Relaxed crystal structures

CuScO (R-3m), relaxed in r2SCAN:
{"group": "R-3m", "cell": {"a": 3.439, "c": 25.019}, "sites": [["Cu", "6c", 0, 0, 0.1415], ["Sc", "6c", 0, 0, 0.3881], ["O", "6c", 0, 0, 0.2991]]}

CuScO (P4/nmm), relaxed in r2SCAN:
{"group": "P4/nmm", "origin": 2, "cell": {"a": 3.595, "c": 6.608}, "sites": [["O", "2a", 0.75, 0.25, 0], ["Cu", "2b", 0.75, 0.25, 0.5], ["Sc", "2c", 0.25, 0.25, 0.1509]]}

CuScO (P4/nmm), relaxed in r2SCAN:
{"group": "P4/nmm", "origin": 2, "cell": {"a": 3.134, "c": 7.71}, "sites": [["Cu", "2b", 0.75, 0.25, 0.5], ["Sc", "2c", 0.25, 0.25, 0.1647], ["O", "2c", 0.25, 0.25, 0.8875]]}

CuScO (P-3), relaxed in r2SCAN:
{"group": "P-3", "cell": {"a": 5.342, "c": 37.997}, "sites": [["O", "6g", 0.3674, 0.3328, 0.0311], ["O", "6g", 0.2998, -0.0008, 0.0934], ["O", "6g", 0.0367, 0.6728, 0.1563], ["O", "6g", 0.9612, 0.3406, 0.2178], ["Sc", "2d", "1/3", "2/3", 0.0085], ["Sc", "2c", 0, 0, 0.0537], ["Sc", "2d", "2/3", "1/3", 0.0707], ["Sc", "2d", "1/3", "2/3", 0.1168], ["Sc", "2c", 0, 0, 0.1325], ["Sc", "2d", "2/3", "1/3", 0.1788], ["Sc", "2d", "1/3", "2/3", 0.1962], ["Sc", "2c", 0, 0, 0.2317], ["Sc", "2d", "2/3", "1/3", 0.262], ["Cu", "6g", 0.1623, 0.3208, 0.2947], ["Sc", "2d", "1/3", "2/3", 0.3517], ["Cu", "6g", 0.8198, 0.64, 0.3455], ["Sc", "2c", 0, 0, 0.4002], ["Cu", "6g", 0.5109, 0.0214, 0.4076], ["Sc", "2d", "2/3", "1/3", 0.4763], ["Cu", "6g", 0.1694, 0.339, 0.4595]]}

CuScO (P3), relaxed in r2SCAN:
{"group": "P3", "cell": {"a": 5.263, "c": 39.469}, "sites": [["O", "3d", 0.3663, 0.3329, 0.0299], ["O", "3d", 0.3005, -0.0005, 0.0907], ["O", "3d", 0.0355, 0.6707, 0.1518], ["O", "3d", 0.9607, 0.3359, 0.212], ["O", "3d", 0.6334, 0.6666, 0.9692], ["O", "3d", 0.6994, -0.0004, 0.9083], ["O", "3d", 0.9647, 0.3308, 0.8475], ["O", "3d", 0.038, 0.6677, 0.7871], ["Sc", "1b", "1/3", "2/3", 0.0078], ["Sc", "1a", 0, 0, 0.0526], ["Sc", "1c", "2/3", "1/3", 0.0685], ["Sc", "1b", "1/3", "2/3", 0.1138], ["Sc", "1a", 0, 0, 0.129], ["Sc", "1c", "2/3", "1/3", 0.1742], ["Sc", "1b", "1/3", "2/3", 0.1907], ["Sc", "1a", 0, 0, 0.2293], ["Sc", "1c", "2/3", "1/3", 0.2539], ["Sc", "1c", "2/3", "1/3", 0.9918], ["Sc", "1a", 0, 0, 0.947], ["Sc", "1b", "1/3", "2/3", 0.9311], ["Sc", "1c", "2/3", "1/3", 0.886], ["Sc", "1a", 0, 0, 0.8704], ["Sc", "1b", "1/3", "2/3", 0.8261], ["Sc", "1c", "2/3", "1/3", 0.809], ["Sc", "1a", 0, 0, 0.7663], ["Sc", "1b", "1/3", "2/3", 0.7496], ["Cu", "3d", 0.1788, 0.3502, 0.2868], ["Cu", "3d", 0.8326, 0.668, 0.3337], ["Sc", "1b", "1/3", "2/3", 0.361], ["Cu", "1c", "2/3", "1/3", 0.3798], ["Sc", "1a", 0, 0, 0.3983], ["Cu", "3d", 0.4994, -0.0014, 0.4259], ["Cu", "3d", 0.1672, 0.3346, 0.4737], ["Sc", "1c", "2/3", "1/3", 0.5004], ["Cu", "1a", 0, 0, 0.5197], ["Sc", "1b", "1/3", "2/3", 0.5389], ["Cu", "3d", 0.832, 0.6642, 0.5658], ["Cu", "3d", 0.4897, -0.0207, 0.6124], ["Sc", "1a", 0, 0, 0.6382], ["Cu", "1c", "2/3", "1/3", 0.6582], ["Sc", "1b", "1/3", "2/3", 0.6735], ["Cu", "3d", 0.8314, 0.6729, 0.7066]]}

CuScO (P-3), relaxed in r2SCAN:
{"group": "P-3", "cell": {"a": 5.224, "c": 40.359}, "sites": [["O", "6g", 0.366, 0.3331, 0.0299], ["O", "6g", 0.3009, 0, 0.0898], ["O", "6g", 0.0346, 0.6689, 0.1498], ["O", "6g", 0.9623, 0.3316, 0.2092], ["Sc", "2d", "1/3", "2/3", 0.0077], ["Sc", "2c", 0, 0, 0.0522], ["Sc", "2d", "2/3", "1/3", 0.0675], ["Sc", "2d", "1/3", "2/3", 0.1123], ["Sc", "2c", 0, 0, 0.1273], ["Sc", "2d", "2/3", "1/3", 0.1714], ["Sc", "2d", "1/3", "2/3", 0.1878], ["Sc", "2c", 0, 0, 0.2301], ["Sc", "2d", "2/3", "1/3", 0.2466], ["Cu", "6g", 0.1738, 0.3401, 0.2883], ["Sc", "2d", "2/3", "1/3", 0.3215], ["Cu", "2c", 0, 0, 0.3363], ["Sc", "2d", "1/3", "2/3", 0.3539], ["Cu", "6g", 0.8308, 0.6623, 0.383], ["Cu", "2c", 0, 0, 0.4308], ["Cu", "2d", "2/3", "1/3", 0.4297], ["Sc", "2d", "1/3", "2/3", 0.4439], ["Cu", "6g", 0.8273, 0.6546, 0.4774]]}

CuScO (R3), relaxed in r2SCAN:
{"group": "R3", "cell": {"a": 5.258, "c": 118.708}, "sites": [["O", "9b", 0.6337, 0.6671, 0.01], ["O", "9b", 0.6995, 0.0005, 0.0302], ["O", "9b", 0.9645, 0.3293, 0.0506], ["O", "9b", 0.0393, 0.6641, 0.0706], ["O", "9b", 0.3665, 0.3333, 0.9898], ["O", "9b", 0.3007, 0.0005, 0.9695], ["O", "9b", 0.0356, 0.6693, 0.9493], ["O", "9b", 0.9611, 0.3302, 0.9293], ["Sc", "3a", 0, 0, 0.6693], ["Sc", "3a", 0, 0, 0.0176], ["Sc", "3a", 0, 0, 0.3562], ["Sc", "3a", 0, 0, 0.7046], ["Sc", "3a", 0, 0, 0.043], ["Sc", "3a", 0, 0, 0.3913], ["Sc", "3a", 0, 0, 0.7302], ["Sc", "3a", 0, 0, 0.0764], ["Sc", "3a", 0, 0, 0.4178], ["Sc", "3a", 0, 0, 0.3307], ["Sc", "3a", 0, 0, 0.9824], ["Sc", "3a", 0, 0, 0.6438], ["Sc", "3a", 0, 0, 0.2954], ["Sc", "3a", 0, 0, 0.9569], ["Sc", "3a", 0, 0, 0.6089], ["Sc", "3a", 0, 0, 0.2698], ["Sc", "3a", 0, 0, 0.9222], ["Sc", "3a", 0, 0, 0.5834], ["Cu", "9b", 0.8214, 0.6504, 0.0956], ["Cu", "9b", 0.1673, 0.3318, 0.1112], ["Sc", "3a", 0, 0, 0.787], ["Cu", "3a", 0, 0, 0.4599], ["Sc", "3a", 0, 0, 0.1327], ["Cu", "9b", 0.5007, 0.0014, 0.1419], ["Cu", "9b", 0.8329, 0.6656, 0.1578], ["Sc", "3a", 0, 0, 0.4999], ["Cu", "3a", 0, 0, 0.1731], ["Sc", "3a", 0, 0, 0.8461], ["Cu", "9b", 0.1673, 0.3342, 0.1885], ["Cu", "9b", 0.5024, 0.0051, 0.2043], ["Sc", "3a", 0, 0, 0.2124], ["Cu", "3a", 0, 0, 0.8868], ["Sc", "3a", 0, 0, 0.5579], ["Cu", "9b", 0.8437, 0.6779, 0.2359]]}

CuScO (R3), relaxed in r2SCAN:
{"group": "R3", "cell": {"a": 5.287, "c": 116.721}, "sites": [["O", "9b", 0.6334, 0.6672, 0.01], ["O", "9b", 0.6998, 0.0006, 0.0305], ["O", "9b", 0.9641, 0.329, 0.0511], ["O", "9b", 0.0394, 0.6636, 0.0713], ["O", "9b", 0.3669, 0.3333, 0.9895], ["O", "9b", 0.3003, 0.0005, 0.9691], ["O", "9b", 0.0356, 0.6692, 0.9486], ["O", "9b", 0.9617, 0.3322, 0.9282], ["Sc", "3a", 0, 0, 0.6693], ["Sc", "3a", 0, 0, 0.0176], ["Sc", "3a", 0, 0, 0.3564], ["Sc", "3a", 0, 0, 0.7049], ["Sc", "3a", 0, 0, 0.0434], ["Sc", "3a", 0, 0, 0.3919], ["Sc", "3a", 0, 0, 0.7309], ["Sc", "3a", 0, 0, 0.0769], ["Sc", "3a", 0, 0, 0.4189], ["Sc", "3a", 0, 0, 0.3305], ["Sc", "3a", 0, 0, 0.9821], ["Sc", "3a", 0, 0, 0.6434], ["Sc", "3a", 0, 0, 0.2949], ["Sc", "3a", 0, 0, 0.9563], ["Sc", "3a", 0, 0, 0.6081], ["Sc", "3a", 0, 0, 0.2689], ["Sc", "3a", 0, 0, 0.9213], ["Sc", "3a", 0, 0, 0.5823], ["Cu", "9b", 0.8219, 0.651, 0.0964], ["Cu", "9b", 0.1814, 0.3599, 0.1117], ["Sc", "3a", 0, 0, 0.787], ["Cu", "3a", 0, 0, 0.1266], ["Sc", "3a", 0, 0, 0.4667], ["Cu", "9b", 0.822, 0.6442, 0.1419], ["Cu", "9b", 0.179, 0.3578, 0.1572], ["Sc", "3a", 0, 0, 0.8322], ["Cu", "3a", 0, 0, 0.1722], ["Sc", "3a", 0, 0, 0.5123], ["Cu", "9b", 0.8214, 0.6427, 0.1873], ["Cu", "9b", 0.1768, 0.3537, 0.2027], ["Sc", "3a", 0, 0, 0.8778], ["Cu", "3a", 0, 0, 0.2181], ["Sc", "3a", 0, 0, 0.5566], ["Cu", "9b", 0.8351, 0.6588, 0.2344]]}

CuScO (P-3), relaxed in r2SCAN:
{"group": "P-3", "cell": {"a": 5.288, "c": 38.758}, "sites": [["O", "6g", 0.3678, 0.3343, 0.0309], ["O", "6g", 0.2972, -0.0028, 0.0921], ["O", "6g", 0.0156, 0.654, 0.1541], ["O", "6g", 1.0102, 0.3617, 0.219], ["Sc", "2d", "1/3", "2/3", 0.008], ["Sc", "2c", 0, 0, 0.0533], ["Sc", "2d", "2/3", "1/3", 0.0702], ["Sc", "2d", "1/3", "2/3", 0.1132], ["Sc", "2c", 0, 0, 0.1322], ["Sc", "2d", "2/3", "1/3", 0.1857], ["Sc", "2d", "1/3", "2/3", 0.1861], ["Sc", "2c", 0, 0, 0.2416], ["Sc", "2d", "2/3", "1/3", 0.2937], ["Sc", "2d", "1/3", "2/3", 0.2565], ["Cu", "6g", 0.1668, 0.3269, 0.3093], ["Cu", "6g", 0.82, 0.6445, 0.3581], ["Sc", "2d", "1/3", "2/3", 0.3838], ["Cu", "2c", 0, 0, 0.4031], ["Sc", "2d", "2/3", "1/3", 0.4248], ["Cu", "6g", 0.1716, 0.3432, 0.4497], ["Cu", "1b", 0, 0, 0.5], ["Cu", "3f", 0.5, 0, 0.5]]}

CuScO (P-1), relaxed in r2SCAN:
{"group": "P-1", "cell": {"a": 5.313, "b": 5.496, "c": 16.251, "alpha": 83.2, "beta": 85.31, "gamma": 90.07}, "sites": [["Cu", "2i", 0.0657, 0.3244, 0.1475], ["Cu", "2i", 0.1386, 0.8906, 0.9519], ["Cu", "2i", 0.142, 0.3931, 0.9523], ["Cu", "2i", 0.3651, 0.1072, 0.0519], ["Cu", "2i", 0.3644, 0.6071, 0.053], ["Cu", "2i", 0.3884, 0.1756, 0.8519], ["Sc", "2i", 0.0139, 0.7238, 0.4307], ["Sc", "2i", 0.0483, 0.3141, 0.3252], ["Sc", "2i", 0.1023, 0.8052, 0.1871], ["Sc", "2i", 0.4449, 0.6953, 0.8128], ["Sc", "2i", 0.4604, 0.1854, 0.6747], ["Sc", "2i", 0.4792, 0.776, 0.5693], ["O", "2i", 0.1621, 0.3569, 0.4506], ["O", "2i", 0.1713, 0.9807, 0.6229], ["O", "2i", 0.185, 0.6872, 0.3061], ["O", "2i", 0.267, 0.4807, 0.6233], ["O", "2i", 0.3628, 0.8567, 0.4506], ["O", "2i", 0.4117, 0.1866, 0.3062]]}

CuScO (P-1), no spin, relaxed in r2SCAN:
{"group": "P-1", "cell": {"a": 32.011, "b": 5.317, "c": 5.521, "alpha": 90.08, "beta": 92, "gamma": 90}, "sites": [["Sc", "2i", 0.0349, 0.4995, 0.2046], ["Sc", "2i", 0.0349, 0.0003, 0.7047], ["Sc", "2i", 0.0876, 0.5014, 0.7685], ["Sc", "2i", 0.0876, 0.9988, 0.2685], ["Sc", "2i", 0.1573, 0.0025, 0.6797], ["Sc", "2i", 0.1573, 0.4976, 0.1797], ["Sc", "2i", 0.21, 0.5039, 0.7436], ["Sc", "2i", 0.21, 0.9966, 0.2439], ["Sc", "2i", 0.2792, 0.5248, 0.1997], ["Sc", "2i", 0.2793, 0.9756, 0.6992], ["Sc", "2i", 0.4653, 0.25, 0.4929], ["Sc", "2i", 0.4657, 0.7498, 0.9926], ["O", "2i", 0.0245, 0.1468, 0.3422], ["O", "2i", 0.0245, 0.3532, 0.8421], ["O", "2i", 0.0613, 0.7027, 0.4863], ["O", "2i", 0.0612, 0.7972, 0.9863], ["O", "2i", 0.0978, 0.149, 0.6293], ["O", "2i", 0.0978, 0.3508, 0.1291], ["O", "2i", 0.1471, 0.6485, 0.8168], ["O", "2i", 0.1471, 0.8516, 0.3168], ["O", "2i", 0.1844, 0.2018, 0.961], ["O", "2i", 0.1841, 0.2982, 0.4612], ["O", "2i", 0.2195, 0.6376, 0.1106], ["O", "2i", 0.2196, 0.8621, 0.61], ["Cu", "2i", 0.2991, 0.0235, 0.2103], ["Cu", "2i", 0.2991, 0.4769, 0.71], ["Cu", "2i", 0.3488, 0.2511, 0.4692], ["Cu", "2i", 0.3492, 0.2493, 0.9693], ["Cu", "2i", 0.3468, 0.7491, 0.4687], ["Cu", "2i", 0.3464, 0.7511, 0.9687], ["Cu", "2i", 0.3978, -0.0044, 0.2292], ["Cu", "2i", 0.398, -0.0028, 0.7281], ["Cu", "2i", 0.398, 0.5029, 0.2287], ["Cu", "2i", 0.3978, 0.5046, 0.73], ["Cu", "2i", 0.4472, 0.7497, 0.4888], ["Cu", "2i", 0.4464, 0.2495, 0.989]]}
